Relaxed surfaces of Li4Cu3Ni3Te2O16 (R32)

Miller indices refer to the conventional cell with roughly a = 11.7 Å, c = 14.3 Å. A slab's termination, or an adsorbate's site, needn't be the most stable one. Unless it was free, the lattice is the bulk crystal's, which may come from another functional.

A (10-11) slab (12 Cu, 16 Li, 12 Ni, 64 O and 8 Te atoms, net moment 19.4 μB), relaxed in r2SCAN with the first 55 atoms held:
112
Lattice="8.3434 0 0 -0.0274 8.3434 0 0 0 30.9136" pbc="T T F"
Li 0.996 7.29 11.31
O 2.057 4.015 12.15
O 0.16 2.142 12.213
Ni 0 4.247 12.216
O 4.32 6.273 12.163
O 6.208 8.13 12.214
Te 2.089 2.069 12.305
Ni 6.276 6.269 12.305
O 2.169 0.139 12.397
O 6.286 4.314 12.447
O 8.137 6.208 12.395
Ni 4.247 8.33 12.394
O 4.036 2.043 12.46
Li 7.314 0.993 13.299
Li 3.126 5.2 13.343
O 2.103 2.044 14.234
O 8.184 4.256 14.321
Cu 0.012 6.262 14.338
O 4.087 0.193 14.354
Ni 4.172 2.054 14.415
O 6.24 2.236 14.425
O 4.307 4.01 14.42
Te 6.254 4.165 14.394
O 6.279 6.094 14.374
Cu 2.118 8.311 14.402
O 1.977 6.345 14.485
O 0.033 8.271 14.547
Li 5.146 7.337 15.44
Li 1.029 3.174 15.473
O 4.256 2.122 16.277
O 6.175 4.079 16.324
O 0.045 6.414 16.422
O 1.903 8.289 16.411
Te 0 0 16.476
O 6.413 0.066 16.531
O 8.283 1.93 16.542
Cu 6.198 2.074 16.502
Ni 4.069 4.083 16.476
Cu 2.054 6.205 16.451
O 4.059 6.188 16.629
O 2.108 4.263 16.676
Li 3.17 1.039 17.479
Li 7.32 5.17 17.512
O 8.271 0.061 18.406
O 6.339 1.998 18.468
Ni 2.04 4.178 18.537
O 3.996 4.321 18.533
O 2.215 6.248 18.528
Cu 6.262 0.032 18.615
Cu 8.304 2.145 18.551
O 0.179 4.088 18.599
Te 4.144 6.268 18.559
O 6.073 6.299 18.579
O 4.23 8.198 18.632
O 2.037 2.11 18.719
O 4.387 2.26 7.95
O 0.045 6.357 7.929
O 1.818 8.209 7.867
O 6.437 0.118 7.955
O 8.175 1.868 8.034
Cu 6.207 2.066 8.023
Li 0.58 3.59 8.019
O 6.056 3.882 8.015
Cu 2.051 6.199 8.044
Ni 4.218 4.056 8.205
Te 8.307 8.239 8.167
O 2.281 4.244 8.295
O 4.055 6.019 8.28
Li 3.21 1.056 9.009
Li 7.152 5.175 9.117
O 8.23 8.326 10.045
O 0.234 4.055 10.111
Cu 8.291 2.094 10.245
Ni 2.11 4.161 10.189
O 4.038 4.281 10.224
Te 4.139 6.254 10.214
O 6.07 6.305 10.219
O 4.231 8.184 10.238
Cu 6.246 0.037 10.291
O 6.406 1.922 10.274
O 2.248 6.205 10.326
O 2.047 2.069 10.365
Li 5.249 3.082 11.278
Li 5.173 3.121 19.567
Li 0.965 7.324 19.65
O 2.237 0.14 20.52
O 2.03 4.004 20.517
O 4.279 6.286 20.51
Te 2.093 2.025 20.642
O 0.148 2.145 20.566
Ni -0.008 4.246 20.554
O 6.138 8.176 20.594
Ni 4.224 0.016 20.715
O 4.036 2.067 20.716
O 6.253 4.34 20.717
Ni 6.221 6.315 20.67
O 8.049 6.244 20.754
Li 7.426 0.93 21.832
Li 3.055 5.125 21.757
O 2.168 1.869 22.581
Te 6.217 4.182 22.615
Cu 0.296 6.294 22.588
O 4.02 0.115 22.715
Ni 4.236 2.066 22.717
O 8.148 4.396 22.677
O 6.228 2.304 22.824
O 6.07 6.066 22.812
O 0.367 8.066 22.797
Cu 2.158 8.29 22.814
O 4.344 4.032 22.932
O 2.227 6.477 23.045
Li 4.311 6.716 23.358

A (10-11) slab (12 Cu, 16 Li, 12 Ni, 64 O and 8 Te atoms, net moment 22 μB), relaxed in r2SCAN with the first 51 atoms held:
112
Lattice="8.3434 0 0 -0.0274 8.3434 0 0 0 30.1432" pbc="T T F"
O 2.057 4.015 11.346
Ni 0 4.247 11.412
Te 2.089 2.069 11.501
Ni 6.276 6.269 11.501
O 2.169 0.139 11.593
O 6.286 4.314 11.643
O 8.137 6.208 11.592
Ni 4.247 8.33 11.59
O 4.036 2.043 11.656
Li 7.314 0.993 12.496
Li 3.126 5.2 12.54
O 2.103 2.044 13.43
O 8.184 4.256 13.517
Cu 0.012 6.262 13.534
O 4.087 0.193 13.551
Ni 4.172 2.054 13.612
O 6.24 2.236 13.621
O 4.307 4.01 13.616
Te 6.254 4.165 13.59
O 6.279 6.094 13.57
Cu 2.118 8.311 13.599
O 1.977 6.345 13.681
O 0.033 8.271 13.743
Li 5.146 7.337 14.637
Li 1.029 3.174 14.67
O 4.256 2.122 15.473
O 6.175 4.079 15.52
Cu 2.054 6.205 15.648
O 0.045 6.414 15.619
O 1.903 8.289 15.607
Te 0 0 15.673
O 6.413 0.066 15.727
O 8.283 1.93 15.738
Cu 6.198 2.074 15.698
Ni 4.069 4.083 15.673
O 4.059 6.188 15.825
O 2.108 4.263 15.873
Li 3.17 1.039 16.676
Li 7.32 5.17 16.709
O 8.271 0.061 17.602
O 6.339 1.998 17.665
Cu 8.304 2.145 17.747
Ni 2.04 4.178 17.734
O 3.996 4.321 17.729
O 2.215 6.248 17.724
Cu 6.262 0.032 17.811
O 0.179 4.088 17.795
Te 4.144 6.268 17.755
O 6.073 6.299 17.775
O 4.23 8.198 17.829
O 2.037 2.11 17.915
O 4.373 2.241 7.201
O 5.988 3.877 7.249
O 0.024 6.411 7.167
O 1.827 8.214 7.155
O 6.421 0.139 7.3
Cu 6.192 2.079 7.305
Cu 2.018 6.167 7.268
O 8.162 1.9 7.407
Ni 4.172 4.047 7.431
Te -0.025 8.271 7.45
O 4.031 6.017 7.494
O 2.27 4.237 7.557
Li 3.185 1.051 8.183
Li 7.276 5.058 8.175
O 8.265 0.005 9.34
Cu 8.3 2.138 9.433
O 0.208 4.071 9.444
Ni 2.101 4.162 9.403
O 4.045 4.277 9.446
Te 4.162 6.239 9.413
O 6.096 6.284 9.425
Cu 6.259 0.022 9.513
O 6.399 1.926 9.544
O 4.246 8.174 9.461
O 2.059 2.094 9.57
O 2.267 6.177 9.58
Li 5.237 3.102 10.486
Li 1.017 7.264 10.546
O 0.164 2.144 11.421
O 4.367 6.284 11.379
O 6.198 8.121 11.444
Li 5.175 3.113 18.766
Li 0.983 7.312 18.843
O 2.044 4.007 19.716
O 4.288 6.276 19.71
O 2.203 0.154 19.757
Te 2.111 2.029 19.829
Ni 0.021 4.274 19.761
Ni 6.258 6.297 19.836
O 6.163 8.159 19.761
Ni 4.234 0.006 19.943
O 0.173 2.16 19.876
O 6.282 4.308 19.938
O 4.043 2.07 19.956
O 8.115 6.221 19.951
Li 7.425 0.725 20.836
Li 3.027 5.186 20.906
O 2.13 1.93 21.813
Te 6.22 4.187 21.826
Cu 0.219 6.372 21.879
O 3.991 0.117 21.962
Ni 4.254 2.055 21.96
O 8.139 4.306 22.004
O 6.176 6.073 22.041
Cu 2.114 8.33 22.038
O 6.314 2.317 22.113
O 0.296 8.24 22.137
O 4.366 4.057 22.16
O 2.15 6.51 22.17
Li 0.265 2.368 22.271
Li 4.346 6.728 22.491

A (01-12) slab (12 Cu, 16 Li, 12 Ni, 64 O and 8 Te atoms, net moment 24 μB), relaxed in r2SCAN with the first 56 atoms held:
112
Lattice="8.3434 0 0 0 11.7799 0 0 0 24.8693" pbc="T T F"
O 4.256 1.639 10.032
Li 3.17 0.023 10.114
O 8.283 1.316 10.083
O 4.307 4.287 10.058
Te 6.254 4.415 10.149
Li 3.126 5.89 10.141
O 4.32 7.483 10.067
O 4.257 10.15 10.089
O 8.271 10.456 10.075
Cu 6.198 1.446 10.157
Li 1.029 2.951 10.21
O 8.184 4.532 10.163
O 8.137 7.273 10.186
Ni 6.276 7.38 10.165
Li 0.996 8.806 10.186
Cu 6.262 10.288 10.202
O 6.208 8.758 11.419
O 6.339 0 11.491
O 6.175 2.988 11.451
O 6.279 5.791 11.502
Ni 4.069 2.882 11.561
Cu 0.012 5.935 11.595
Cu 8.304 0.045 11.653
Ni 4.247 8.772 11.687
O 2.037 11.681 11.747
O 2.108 2.868 11.83
O 1.977 5.89 11.758
O 2.141 8.878 11.798
Cu 2.054 4.398 13.047
Li 7.287 8.841 13.039
Li 5.19 0 13.108
O 0.179 1.383 13.063
Ni 2.04 1.49 13.084
Li 7.32 2.916 13.063
Li 5.146 5.913 13.135
Cu 2.118 7.336 13.092
Te 2.062 10.305 13.099
O 0.132 10.422 13.086
O 3.996 1.594 13.182
O 4.059 4.26 13.16
O 0.045 4.566 13.174
O 0.033 7.206 13.166
O 4.06 7.529 13.217
O 4.009 10.177 13.191
O 2.03 0.009 14.369
O 2.076 8.921 14.444
O 2.215 2.957 14.543
O 1.903 5.898 14.494
Ni 8.316 0.126 14.579
Te 4.144 2.95 14.579
O 6.073 2.957 14.615
Te 8.316 5.89 14.579
Ni 4.144 8.8 14.579
O 6.386 5.898 14.664
O 6.213 8.921 14.714
O 6.258 0.009 14.79
Te 2.088 4.47 7.172
O 0.199 1.385 7.322
O 3.935 1.655 7.33
O 3.947 7.513 7.287
O 3.942 10.24 7.327
Cu 2.066 10.312 7.334
O 0.179 10.401 7.3
Cu 2.14 1.491 7.419
O 4.062 4.308 7.372
O 0.1 4.627 7.43
O 0.19 7.261 7.372
Ni 1.974 7.444 7.439
Li 4.891 0.097 7.534
Li 7.544 2.997 7.467
Li 4.969 5.921 7.497
Li 7.535 8.798 7.458
O 2.063 5.848 8.529
Te 0 0.006 8.613
Ni 4.156 2.939 8.641
O 2.108 3.147 8.56
Te 4.172 8.844 8.624
O 6.411 0.021 8.722
Ni 0 5.972 8.702
O 6.099 8.876 8.69
O 1.928 11.751 8.684
O 6.244 3.018 8.828
O 2.258 8.778 8.784
O 6.282 5.911 8.901
O 4.299 1.505 15.909
O 8.223 7.332 15.863
O 4.281 7.424 15.865
Ni 6.228 1.487 16.049
O 8.071 1.532 15.97
O 8.342 4.597 15.973
Cu 6.205 7.334 16.044
O 4.261 10.142 16.033
O 8.203 10.378 16.044
Li 3.116 11.773 15.999
Li 0.984 2.96 16.081
O 4.113 4.171 16.089
Li 3.093 5.917 16.061
Li 1.003 8.861 16.053
Te 6.294 10.299 16.111
Cu 6.3 4.41 16.231
Ni 4.008 8.602 17.327
Cu 0.08 0.395 17.415
O 6.028 2.83 17.353
O 6.542 5.941 17.44
O 6.033 8.84 17.377
O 6.414 11.716 17.42
Ni 4.12 2.658 17.47
Cu 0.044 6.351 17.547
O 1.935 0.85 17.593
O 2.158 8.177 17.645
O 2.236 2.23 17.658
O 1.883 6.774 17.69
